Relaxed crystal structures

AgInSnSe4 (I-4), relaxed in r2SCAN+rVV10:
{"group": "I-4", "cell": {"a": 5.716, "c": 11.869}, "sites": [["In", "2a", 0, 0, 0], ["Ag", "2c", 0, 0.5, 0.25], ["Sn", "2b", 0, 0, 0.5], ["Se", "8g", 0.2169, 0.2736, 0.6346]]}

AgInSiSe4 (I-4), relaxed in r2SCAN+rVV10:
{"group": "I-4", "cell": {"a": 5.522, "c": 11.706}, "sites": [["In", "2a", 0, 0, 0], ["Ag", "2c", 0, 0.5, 0.25], ["Si", "2b", 0, 0, 0.5], ["Se", "8g", 0.1944, 0.2515, 0.6258]]}

AgCdSbSe4 (I-4), relaxed in r2SCAN+rVV10:
{"group": "I-4", "cell": {"a": 5.842, "c": 11.171}, "sites": [["Ag", "2a", 0, 0, 0], ["Cd", "2c", 0, 0.5, 0.25], ["Sb", "2b", 0, 0, 0.5], ["Se", "8g", 0.2054, 0.2722, 0.6377]]}

AgGaGeSe4 (I-4), relaxed in r2SCAN+rVV10:
{"group": "I-4", "cell": {"a": 5.39, "c": 11.967}, "sites": [["Ga", "2a", 0, 0, 0], ["Ag", "2c", 0, 0.5, 0.25], ["Ge", "2b", 0, 0, 0.5], ["Se", "8g", 0.2187, 0.2722, 0.6227]]}
